Relaxed structures: amorphous SiO2/HfO2 with an oxide layer of 75% Te and 25% Al

Each slab has the added oxide between SiO2 below and HfO2 above. Learned potentials melted, quenched and relaxed it. DFT then relaxed only its middle, for up to 12 steps.

A slab (Al2Hf24O111Si24Te6), relaxed in r2SCAN:
167
Lattice="10.5 0 0 0 10.5 0 0 0 30" pbc="T T F"
O 1.002 2.716 5.437
O 2.104 0.169 5.5
O 2.278 7.878 5.459
O 9.487 4.816 5.555
O 1.642 5.239 5.566
O 3.65 2.209 5.703
O 10.461 9.365 5.762
Si 0.465 4.179 5.98
Si 1.547 9.244 6.041
Si 2.14 1.703 6.052
O 4.192 6.049 6.145
O 9.032 7.354 6.145
O 7.857 9.764 6.108
O 6.905 5.936 6.203
Si 2.596 6.413 6.164
O 5.622 3.816 6.301
Si 8.516 5.862 6.416
O 6.033 1.217 6.474
Si 4.952 2.414 6.65
Si 9.152 8.893 6.574
Si 5.515 5.344 6.817
Si 6.982 0.121 7.176
O 0.287 3.91 7.57
O 1.738 9.137 7.645
O 2.01 1.713 7.688
O 2.138 6.531 7.719
O 8.753 5.523 7.98
O 6.092 9.52 8.006
O 8.085 0.843 8.16
O 4.447 2.524 8.201
O 9.304 9.105 8.209
O 5.449 5.414 8.453
Si 2.284 7.912 8.541
O 3.814 0.083 8.568
Si 3.244 1.565 8.73
Si 9.769 4.477 8.67
O 3.886 8.082 8.79
Si 4.805 9.402 8.977
Si 8.944 10.369 9.181
O 8.878 3.357 9.427
O 0.086 5.33 9.747
O 1.521 7.815 9.944
O 10.287 0.32 10.03
Si 5.324 5.202 10.084
O 2.815 1.737 10.251
O 3.974 4.304 10.382
O 7.895 10.16 10.409
O 5.281 9.606 10.47
O 6.715 4.474 10.586
Si 8.077 3.629 10.82
O 5.136 6.495 11.071
Si 0.141 5.091 11.334
O 7.656 2.203 11.438
Si 0.101 0.093 11.648
O 1.446 4.157 11.562
Si 1.38 7.757 11.558
Si 7.798 0.612 11.73
Si 3.061 4.162 11.733
Si 2.822 1.39 11.833
O 9.203 4.405 11.769
O 0.41 6.524 12.024
O 0.586 9.096 11.979
Si 5.161 9.833 12.043
O 1.278 1.069 12.181
O 2.838 7.65 12.219
O 3.793 0.194 12.308
O 6.477 0.167 12.543
O 9.232 0.409 12.48
O 3.357 2.757 12.509
Si 4.338 6.935 12.495
O 3.541 5.33 12.723
O 5.109 8.431 12.768
O 5 6.545 14.052
Te 4.968 4.726 14.599
Te 3.424 9.303 15.298
O 1.581 9.759 15.561
O 4.436 0.314 15.68
Te 9.288 4.076 15.749
O 3.494 4.527 15.687
O 0.636 3.851 15.854
O 6.125 5.23 16.042
O 1.527 6.498 16.099
Te 7.848 7.935 16.252
O 9.62 8.547 16.315
O 7.095 9.652 16.284
Al 1.955 4.859 16.473
O 5.794 2.599 16.694
O 9.014 5.606 16.796
O 8.848 2.67 16.884
Hf 6.029 0.701 17.002
Te 0.623 0.793 16.995
O 3.394 8.657 17.035
Hf 0.939 8.01 17.095
O 2.115 1.856 17.277
Al 6.034 4.143 17.411
O 7.504 7.444 18.055
O 2.24 4.713 18.218
O 1.173 9.857 18.171
O 4.936 0.223 18.599
O 7.332 1.039 18.571
O 7.358 4.171 18.612
O 10.216 7.309 18.644
O 10.298 1.273 18.719
O 4.914 4.592 18.713
O 2.163 7.576 18.827
O 9.88 4.228 18.947
Hf 8.728 5.948 18.927
Te 3.338 2.377 19.003
Hf 8.67 2.516 19.095
O 4.707 7.63 19.065
Hf 3.402 9.301 19.166
Hf 3.421 5.991 19.289
O 2.712 0.729 19.686
Hf 6.192 0.619 20.317
O 2.092 2.953 20.285
Hf 0.732 0.451 20.429
Hf 6.094 4.248 20.41
Hf 0.672 4.305 20.445
O 7.206 6.045 20.36
Hf 0.721 7.674 20.409
Hf 6.142 7.814 20.442
O 7.207 9.435 20.413
O 4.704 2.45 20.615
O 7.257 2.51 20.629
O 1.929 5.908 20.683
O 1.996 9.244 20.684
O 9.832 6.001 20.838
O 10.012 9.425 20.827
O 9.992 2.406 20.863
O 4.651 5.791 20.927
O 4.69 9.473 20.852
O 0.558 0.687 22.51
O 5.805 0.683 22.498
O 0.562 4.184 22.517
O 5.808 4.189 22.501
O 0.559 7.679 22.51
O 5.807 7.681 22.505
O 3.279 0.675 22.699
O 8.534 0.685 22.7
O 3.284 4.178 22.707
O 8.535 4.182 22.704
O 3.282 7.676 22.705
O 8.533 7.683 22.698
Hf 4.395 2.427 22.982
Hf 9.652 2.433 22.999
Hf 4.401 5.928 22.993
Hf 9.653 5.933 22.995
Hf 4.396 9.428 22.988
Hf 9.65 9.432 22.99
Hf 1.814 0.674 24.095
Hf 7.061 0.682 24.084
Hf 1.817 4.175 24.1
Hf 7.062 4.182 24.087
Hf 1.814 7.674 24.096
Hf 7.065 7.682 24.087
O 5.77 2.434 24.45
O 0.522 2.427 24.474
O 2.966 2.422 24.518
O 8.21 2.431 24.52
O 0.522 5.934 24.472
O 2.966 5.924 24.523
O 5.772 5.933 24.466
O 8.212 5.934 24.514
O 0.523 9.431 24.462
O 2.965 9.424 24.52
O 5.77 9.438 24.456
O 8.211 9.432 24.513

A slab (Al2Hf24O111Si24Te6), relaxed in r2SCAN:
167
Lattice="10.5 0 0 0 10.5 0 0 0 30" pbc="T T F"
O 3.56 4.599 5.354
O 1.228 3.155 5.557
O 6.222 5.467 5.608
O 5.62 2.829 5.681
O 1.014 5.761 5.707
O 0.452 0.403 5.952
Si 5.069 4.354 6.001
Si 2.032 4.522 6.006
O 8.871 6.285 6.022
O 6.392 0.08 6.065
O 6.923 8.059 6.13
O 0.21 8.219 6.212
Si 7.275 6.494 6.363
Si 0.953 1.858 6.518
Si 10.4 6.647 6.508
Si 6.131 1.59 6.632
Si 7.186 9.444 6.944
Si 10.399 9.663 6.884
O 2.431 1.623 7.128
O 8.786 9.761 7.055
O 7.603 1.926 7.192
O 10.278 2.245 7.572
O 4.848 4.446 7.607
O 2.263 4.556 7.618
O 5.017 1.381 7.786
O 8.531 4.134 7.947
O 7.056 6.276 7.955
Si 8.781 2.547 8.079
O 0.083 6.417 8.118
Si 3.51 1.493 8.32
O 0.661 9.747 8.33
O 6.623 9.384 8.479
Si 3.548 4.322 8.577
Si 7.683 5.137 8.886
O 3.064 0.186 9.129
O 3.448 2.837 9.224
O 8.683 2.105 9.609
Si 1.552 10.293 9.557
O 6.586 4.266 9.677
O 3.607 5.413 9.741
Si 10.324 6.037 9.669
O 8.751 5.753 9.904
Si 6.583 9.368 10.146
O 0.669 4.736 10.219
O 0.854 1.093 10.252
O 0.134 7.226 10.709
O 6.812 7.838 10.683
O 1.778 9.181 10.681
O 7.682 10.463 10.668
Si 8.169 1.466 10.988
O 5.265 9.902 10.967
Si 6.463 3.993 11.266
Si 3.933 5.263 11.318
O 7.119 2.555 11.637
O 4.88 3.964 11.604
Si 0.496 1.429 11.805
Si 1.052 4.516 11.798
O 4.73 6.586 11.757
Si 6.338 6.862 11.932
O 9.395 1.365 12.031
O 7.039 5.35 11.965
O 2.57 4.997 12.119
O 0.948 2.946 12.188
Si 0.004 7.149 12.339
Si 1.898 9.332 12.279
Si 4.751 10.262 12.48
O 4.317 1.341 12.557
O 1.169 0.247 12.703
O 0.136 5.534 12.689
O 3.428 9.356 12.745
O 9.198 7.843 12.872
O 1.258 8.013 12.947
O 6.567 7.512 13.348
O 5.689 9.975 13.746
Te 4.271 2.452 14.169
Al 8.056 7.816 14.158
O 2.822 1.703 15
O 8.022 9.322 15.127
O 5.652 1.677 15.159
O 6.024 5.223 15.176
O 8.538 6.537 15.234
Te 7.826 4.825 15.401
Te 4.476 6.769 15.515
Hf 5.965 10.174 15.704
Te 2.6 9.796 15.757
O 5.668 8.148 15.976
O 2.894 7.956 16.085
Te 9.159 10.361 16.3
O 4.159 10.368 16.75
O 7.483 0.594 16.875
O 1.129 10.045 16.898
Te 1.738 3.662 16.998
O 4.162 5.794 17.043
O 8.042 4.764 17.229
O 0.741 2.206 17.547
O 0.602 4.987 17.602
O 9.136 9.373 17.858
O 2.932 3.84 18.502
O 5.992 9.459 18.793
Hf 0.995 0.269 18.894
O 5.965 1.464 18.95
O 6.032 6.743 18.876
O 2.646 9.381 18.904
O 9.496 1.159 19.022
O 2.678 1.352 18.991
O 5.949 4.251 18.956
Hf 7.625 0.234 19.126
Hf 4.286 5.465 19.099
Hf 7.631 5.475 19.068
O 2.363 6.427 19.136
O 9.552 6.407 19.09
Hf 4.304 0.077 19.258
Al 0.713 5.622 19.308
O 8.066 3.898 20.24
O 0.694 3.979 20.169
O 0.536 9.187 20.166
Hf 9.615 2.625 20.436
Hf 2.55 2.825 20.378
Hf 5.982 2.847 20.39
Hf 2.492 8.009 20.377
Hf 6.034 8.085 20.377
O 7.914 9.188 20.402
Hf 9.515 7.902 20.456
O 4.168 4.007 20.661
O 4.316 9.216 20.735
O 0.856 1.447 20.837
O 4.304 6.728 20.798
O 7.724 1.441 20.865
O 4.303 1.463 20.883
O 0.741 6.702 20.933
O 7.698 6.675 20.88
O 2.519 2.598 22.528
O 6.022 2.601 22.525
O 9.513 2.604 22.529
O 2.535 7.847 22.521
O 6.029 7.85 22.521
O 9.521 7.852 22.528
O 2.524 0.072 22.717
O 6.028 0.075 22.716
O 9.526 0.074 22.72
O 2.528 5.32 22.721
O 6.028 5.322 22.723
O 9.527 5.325 22.731
Hf 0.775 1.188 23.01
Hf 4.276 1.189 23.006
Hf 7.776 1.193 23.008
Hf 0.78 6.435 23.011
Hf 4.279 6.438 23.007
Hf 7.776 6.441 23.013
Hf 2.525 3.851 24.113
Hf 6.024 3.852 24.113
Hf 9.523 3.853 24.118
Hf 2.53 9.1 24.106
Hf 6.029 9.103 24.105
Hf 9.527 9.104 24.111
O 0.769 2.556 24.484
O 4.274 2.558 24.48
O 7.769 2.559 24.486
O 0.779 4.998 24.543
O 4.274 5.001 24.539
O 7.774 5.002 24.543
O 0.784 7.806 24.478
O 4.283 7.809 24.479
O 7.773 7.811 24.485
O 0.777 10.247 24.537
O 4.277 10.251 24.531
O 7.779 10.253 24.534

A slab (Al2Hf24O111Si24Te6), relaxed in r2SCAN:
167
Lattice="10.5 0 0 0 10.5 0 0 0 30" pbc="T T F"
O 8.038 7.598 5.421
O 9.515 9.741 5.444
O 1.297 8.131 5.507
O 1.614 5.299 5.624
O 1.598 0.231 5.671
O 8.597 4.931 5.807
O 2.584 2.646 5.921
O 6.602 9.758 5.9
Si 0.568 9.525 6.004
Si 8.099 9.102 6.051
Si 1.216 6.733 6.348
O 4.185 0.449 6.382
O 0.085 3.268 6.419
Si 1.607 3.85 6.429
Si 8.619 6.443 6.385
Si 2.69 1.112 6.504
O 10.165 6.702 6.787
Si 9.147 3.828 6.882
O 7.977 2.748 7.048
Si 5.559 10.349 7.04
O 0.426 9.484 7.631
O 2.138 6.81 7.683
O 8.351 9.051 7.663
O 6.371 1.012 7.787
O 7.773 6.522 7.758
O 2.039 4.202 7.947
O 2.243 1.185 8.073
O 9.152 0.88 8.248
Si 7.746 1.691 8.244
O 5.19 9.317 8.272
O 9.245 4.48 8.391
Si 9.56 9.828 8.418
Si 2.451 5.575 8.695
Si 8.066 5.465 8.938
O 4.051 5.562 8.941
O 6.657 4.666 9.018
O 4.317 2.945 9.084
Si 3.102 1.845 9.331
Si 5.077 4.397 9.499
O 7.561 2.179 9.782
Si 4.891 9.836 9.833
O 3.744 0.495 9.943
O 9.645 9.432 9.95
O 1.8 5.652 10.15
O 8.761 6.062 10.241
O 1.932 2.552 10.276
O 6.196 0.056 10.455
O 4.481 8.606 10.778
Si 7.08 1.256 11.051
O 5.159 4.376 11.113
Te 0.291 2.342 11.247
Si 8.956 9.45 11.425
O 9.834 3.969 11.549
O 7.747 8.367 11.511
Si 9.435 5.607 11.642
O 8.385 0.501 11.664
Si 1.882 5.926 11.761
O 0.321 6.345 11.997
O 6.369 2.231 12.118
O 3.041 6.978 12.148
Si 4.365 7.926 12.261
Si 5.207 3.359 12.391
O 3.791 2.558 12.461
O 10.085 9.101 12.459
O 2.154 4.586 12.607
O 5.763 7.163 12.602
O 8.236 5.967 12.675
Si 7.367 7.397 12.795
O 1.161 2.231 12.883
Si 2.526 3.161 13.324
O 4.098 9.032 13.427
O 5.418 4.232 13.724
O 7.956 8.137 14.107
Al 9.701 8.646 14.101
O 10.444 7.103 14.568
O 2.788 3.109 14.856
O 10.151 10.084 14.913
O 6.235 6.288 15.248
Te 4.384 9.9 15.155
O 6.168 9.585 15.492
Te 5.133 4.843 15.585
O 3.524 5.857 15.566
Te 9.733 5.77 15.667
O 1.761 0.728 16.154
O 7.588 3.739 16.193
Si 0.55 10.082 16.248
O 3.983 8.538 16.337
O 1.369 8.682 16.256
Hf 6.856 7.844 16.546
O 8.626 6.872 16.664
Hf 2.442 7.168 16.739
Te 8.375 2.21 16.86
O 0.656 5.951 16.917
Te 2.164 2.373 17.082
O 10.128 2.886 17.15
O 3.982 2.006 17.446
O 10.061 10.25 17.469
O 5.68 7.087 17.877
O 7.453 9.079 18.087
O 1.463 1.542 18.747
O 2.218 7.148 18.672
Al 9.168 9.393 18.7
O 8.271 2.429 18.758
O 6.261 0.982 18.928
O 3.881 4.462 18.938
O 6.325 4.292 18.988
O 1.212 4.269 19.061
Hf 0.208 6.181 19.127
O 9.842 7.866 19.114
Hf 5.071 2.655 19.188
Hf 5.638 9.549 19.285
Hf 10.289 2.841 19.44
O 9.271 4.854 19.508
Hf 5.152 5.998 19.545
O 3.883 0.049 19.561
O 9.263 0.11 19.934
O 4.514 8.025 19.974
Hf 2.387 0.85 20.511
Hf 7.713 1.056 20.571
O 3.667 2.54 20.604
Hf 2.571 4.292 20.561
Hf 7.65 4.272 20.565
Hf 2.652 7.772 20.647
O 1.15 6.207 20.936
O 1.145 2.603 21.046
O 6.336 2.669 20.985
O 8.979 2.688 21.012
O 6.526 5.943 20.985
O 3.677 5.958 20.969
O 1.608 9.53 20.955
O 6.513 9.823 20.967
O 2.388 0.862 22.692
O 7.638 0.861 22.696
O 2.385 4.362 22.694
O 7.637 4.361 22.698
O 2.388 7.861 22.691
O 7.639 7.86 22.696
O 5.11 0.862 22.888
O 10.359 0.861 22.884
O 5.108 4.359 22.888
O 10.358 4.362 22.889
O 5.112 7.86 22.887
O 10.359 7.862 22.888
Hf 0.974 2.613 23.175
Hf 6.225 2.612 23.18
Hf 0.973 6.113 23.175
Hf 6.224 6.109 23.179
Hf 0.975 9.611 23.173
Hf 6.226 9.611 23.178
Hf 3.638 0.86 24.278
Hf 8.89 0.86 24.279
Hf 3.637 4.359 24.279
Hf 8.888 4.361 24.282
Hf 3.638 7.86 24.275
Hf 8.889 7.861 24.281
O 2.341 6.116 24.649
O 2.343 9.614 24.648
O 2.342 2.613 24.65
O 4.784 2.61 24.705
O 7.594 2.613 24.655
O 10.036 2.61 24.702
O 4.783 6.109 24.701
O 7.592 6.112 24.654
O 10.035 6.112 24.703
O 4.785 9.61 24.701
O 7.593 9.614 24.653
O 10.036 9.611 24.701

A slab (Al2Hf24O111Si24Te6), relaxed in r2SCAN:
167
Lattice="10.5 0 0 0 10.5 0 0 0 30" pbc="T T F"
O 3.55 8.438 5.399
O 6.117 7.909 5.461
O 8.722 7.001 5.632
O 0.806 8.001 5.593
O 2.307 5.9 5.84
Si 2.321 7.546 6.021
O 5.354 0.035 6.058
O 6.654 5.325 6.101
Si 4.986 8.916 6.086
Si 7.18 6.887 6.191
O 6.625 2.439 6.463
Si 10.06 7.42 6.497
O 7.717 10.283 6.927
Si 6.469 0.862 6.983
O 0.992 3.598 7.034
Si 6.401 3.985 7.044
Si 1.484 5.181 7.089
O 0.138 6.085 7.258
O 9.618 8.591 7.549
O 4.889 4.062 7.613
O 2.421 7.739 7.636
O 7.299 7.582 7.677
O 4.834 8.659 7.692
Si 8.091 9.01 7.914
O 7.447 4.266 8.243
O 2.571 5.163 8.315
Si 1.266 2.675 8.369
O 0.709 1.144 8.481
Si 3.432 8.661 8.486
O 2.777 10.134 8.479
O 6.251 1.048 8.608
O 2.889 2.609 8.56
Si 3.678 4.028 8.68
Si 1.428 10.471 9.343
O 7.805 9.553 9.39
O 0.728 3.456 9.71
Si 6.665 0.089 9.849
Si 7.44 4.763 9.765
O 0.358 9.293 9.827
O 6.356 5.983 9.984
O 3.534 8.163 10.031
O 4.164 4.253 10.194
O 8.885 5.283 10.377
O 5.379 9.82 10.403
O 6.947 3.491 10.586
O 1.86 0.171 10.934
O 7.199 0.955 11.08
O 8.019 7.646 11.215
Si 4.436 8.815 11.212
Si 1.072 3.77 11.251
Si 6.59 6.826 11.357
Si 0.864 9.411 11.417
O 1.518 5.326 11.532
Si 6.663 2.353 11.646
Si 8.739 6.238 11.714
O 2.414 2.967 11.805
O 1.506 7.962 11.812
O 5.037 2.32 11.932
O 5.307 7.603 11.876
O 10.3 3.313 12.125
Te 4.018 3.913 12.146
O 7.303 5.754 12.412
Si 1.107 6.569 12.508
O 3.785 9.553 12.505
O 9.999 6.426 12.645
O 10.376 9.755 12.644
O 7.412 2.574 13.004
Si 10.197 2.955 13.714
O 1.763 0.625 13.786
Si 0.268 0.091 14.015
O 9.787 1.406 14.002
O 1.827 6.478 13.957
Te 4.646 9.95 14.209
O 3.666 3.466 14.27
O 1.115 3.264 14.402
Si 7.49 3.329 14.42
O 9.034 3.881 14.397
Al 2.481 2.028 14.607
O 6.345 4.417 14.633
O 4.152 1.139 14.683
O 3.439 9.104 15.292
O 0.142 9.749 15.426
O 7.336 2.195 15.539
Al 4.866 4.079 15.473
O 10.121 6.343 15.576
Te 1.447 6.039 15.813
O 4.2 5.685 15.894
O 1.717 1.452 16.273
O 1.92 7.637 16.63
Hf 1.963 9.786 16.67
Te 0.09 2.618 16.839
O 8.495 8.029 16.814
O 9.399 1.158 16.903
O 5.229 3.19 16.983
Te 8.842 6.207 17.171
Te 4.483 6.83 17.378
Hf 7.141 2.089 17.474
Hf 9.22 9.765 17.461
O 7.204 0.131 17.963
O 5.923 5.799 18.095
O 3.241 9.804 18.141
O 8.773 3.135 18.18
O 10.397 6.058 18.248
O 0.593 9.759 18.252
O 1.051 2.819 18.365
O 3.292 5.723 18.395
Hf 4.805 3.768 18.938
O 8.178 6.672 19.06
O 6.532 2.872 19.274
O 8.954 9.721 19.436
O 3.342 2.74 19.499
O 4.778 7.702 19.668
Hf 7.02 10.076 20.042
O 5.202 0.21 20.062
Hf 6.452 6.453 20.107
Hf 3.525 9.846 20.076
Hf 1.462 2.828 20.263
Hf 8.617 2.94 20.262
Hf 9.679 6.153 20.349
O 10.211 1.538 20.378
O 10.266 4.199 20.423
Hf 3.278 6.362 20.401
Hf 0.158 9.925 20.44
O 4.945 5.136 20.482
O 2.066 0.702 20.71
O 10.408 7.946 20.692
O 7.758 4.872 20.824
O 2.459 8.206 20.819
O 7.657 1.197 20.899
O 2.173 4.766 20.861
O 7.142 8.199 20.884
O 3.655 2.912 22.484
O 8.904 2.909 22.482
O 3.656 6.401 22.482
O 8.904 6.406 22.482
O 3.658 9.901 22.478
O 8.91 9.903 22.482
O 1.125 2.904 22.673
O 6.376 2.906 22.676
O 1.126 6.403 22.673
O 6.377 6.404 22.679
O 1.13 9.905 22.68
O 6.381 9.903 22.671
Hf 2.242 1.156 22.963
Hf 7.494 1.156 22.959
Hf 2.245 4.655 22.965
Hf 7.494 4.655 22.965
Hf 2.245 8.153 22.96
Hf 7.497 8.153 22.964
Hf 4.907 2.904 24.069
Hf 10.156 2.905 24.067
Hf 4.907 6.402 24.07
Hf 10.158 6.404 24.068
Hf 4.91 9.902 24.062
Hf 10.157 9.903 24.069
O 3.611 1.157 24.434
O 8.858 1.158 24.435
O 3.612 4.662 24.443
O 8.863 4.662 24.44
O 3.614 8.155 24.433
O 8.864 8.156 24.439
O 0.801 1.156 24.492
O 6.052 1.151 24.483
O 0.805 4.652 24.49
O 6.056 4.651 24.494
O 0.807 8.152 24.49
O 6.057 8.156 24.491

A slab (Al2Hf24O111Si24Te6), relaxed in r2SCAN:
167
Lattice="10.5 0 0 0 10.5 0 0 0 30" pbc="T T F"
O 10.174 3.996 5.394
O 0.719 6.55 5.462
O 10.313 9.225 5.554
O 7.575 3.194 5.696
O 9.475 1.37 5.785
O 2.319 4.42 5.772
O 6.128 1.006 5.872
O 4.923 3.544 6.046
Si 0.816 5 6.026
Si 9.132 2.937 6.102
Si 0.765 8.012 6.165
O 2.261 8.677 6.226
O 4.152 6.164 6.314
Si 10.264 0.127 6.439
Si 6.217 2.586 6.373
O 5.412 8.695 6.449
Si 3.755 4.588 6.545
O 3.888 0.28 6.625
O 1.303 0.606 6.655
Si 5.433 10.312 6.766
Si 2.505 10.096 7.028
Si 4.936 7.294 7.191
O 0.504 5.069 7.624
O 6.242 6.45 7.638
O 9.269 3.171 7.706
O 0.287 7.834 7.71
O 9.679 10.195 7.902
O 6.409 2.52 7.998
O 3.454 4.271 8.109
O 8.171 8.088 8.059
O 6.099 10.469 8.249
Si 9.75 4.507 8.492
O 4.032 7.667 8.495
Si 9.619 8.668 8.46
O 8.523 5.543 8.618
Si 7.463 6.754 8.631
O 2.544 9.824 8.62
Si 6.594 1.3 9.059
Si 3.342 8.707 9.492
Si 3.135 4.138 9.691
O 8.01 1.317 9.83
O 10.339 4.384 9.971
O 2.29 2.777 10.067
O 2.275 5.438 10.087
O 6.752 6.862 10.066
O 9.697 8.479 10.077
O 5.441 1.562 10.159
O 2.152 8.056 10.328
O 4.479 9.329 10.459
O 4.5 4.245 10.563
O 10.468 1.928 10.712
Te 1.961 1.052 11.094
Si 1.99 6.64 11.106
Si 8.833 1.68 11.175
Si 10.384 3.539 11.309
O 0.43 6.6 11.532
Si 9.782 7.751 11.572
Si 5.15 1.543 11.739
O 8.821 3.242 11.73
Si 6.848 6.784 11.675
O 3.549 1.515 12.04
O 8.43 6.914 11.987
Si 5.051 9.249 11.993
Si 4.952 4.307 12.12
O 5.755 0.172 12.334
O 8.643 0.65 12.331
O 6.061 5.489 12.284
O 3.033 6.647 12.322
O 6.106 8.088 12.256
O 5.74 2.888 12.418
O 1.003 3.849 12.424
O 10.171 8.829 12.667
O 1.117 0.844 12.751
O 3.745 9.115 12.904
O 3.634 4.218 13.084
Hf 9.915 0.027 13.732
Si 2.116 4.011 13.661
Te 2.674 7.944 13.937
O 1.643 5.321 14.553
O 2.124 2.827 14.729
O 8.217 9.864 14.808
O 3.859 6.692 14.936
O 10.016 1.531 15.125
O 3.14 9.198 15.306
O 0.172 9.291 15.467
Te 5.662 2.326 15.751
Al 1.019 2.12 15.877
O 7.501 2.382 15.917
Te 2.717 5.712 16.161
Te 8.98 9.161 16.346
O 1.718 7.171 16.604
O 5.213 0.816 16.746
Al 9.026 2.065 16.726
O 1.711 0.806 16.766
Hf 1.94 9.406 16.834
O 0.015 3.169 16.948
O 5.258 3.594 17.052
O 9.121 0.297 17.338
O 0.378 8.88 18.17
O 3.205 9.364 18.441
O 8.623 2.474 18.521
Hf 4.706 0.315 18.634
O 6.081 9.326 18.566
O 1.023 5.483 18.709
O 8.985 5.507 18.729
O 3.462 2.022 18.81
O 3.779 5.217 18.763
Hf 10.361 3.788 18.974
Hf 4.837 3.573 19.102
O 0.577 1.841 19.186
Hf 10.288 7.107 19.152
O 8.712 8.78 19.207
Hf 10.176 0.061 19.272
O 6.01 1.604 19.486
O 6.557 4.018 20.082
O 6.639 7.08 20.072
Te 7.041 8.905 20.133
Hf 7.725 2.216 20.287
Hf 2.534 5.508 20.278
O 1.386 7.351 20.309
Hf 2.24 1.905 20.404
Hf 7.848 5.531 20.395
Hf 2.747 8.861 20.415
O 1.348 3.76 20.463
O 1.284 10.377 20.476
O 3.923 0.116 20.726
O 8.879 0.506 20.702
O 9.103 3.744 20.784
O 3.818 3.642 20.866
O 9.313 6.925 20.883
O 3.823 7.201 20.866
O 2.682 1.95 22.485
O 7.933 1.952 22.489
O 2.674 5.436 22.488
O 7.924 5.436 22.49
O 2.681 8.94 22.487
O 7.933 8.94 22.488
O 5.208 1.945 22.682
O 10.457 1.942 22.68
O 5.2 5.444 22.689
O 10.45 5.438 22.684
O 5.203 8.941 22.683
O 10.457 8.937 22.676
Hf 4.092 0.194 22.971
Hf 9.343 0.189 22.97
Hf 4.087 3.693 22.975
Hf 9.333 3.689 22.975
Hf 4.087 7.191 22.975
Hf 9.338 7.187 22.972
Hf 1.424 1.941 24.067
Hf 6.675 1.944 24.072
Hf 1.419 5.437 24.071
Hf 6.67 5.442 24.075
Hf 1.423 8.937 24.067
Hf 6.673 8.941 24.069
O 2.715 0.193 24.436
O 7.966 0.194 24.436
O 2.71 3.69 24.445
O 2.711 7.189 24.442
O 7.963 7.189 24.441
O 0.276 0.187 24.495
O 5.526 0.193 24.497
O 0.269 3.688 24.501
O 5.519 3.693 24.504
O 7.96 3.693 24.451
O 0.272 7.19 24.5
O 5.522 7.196 24.505
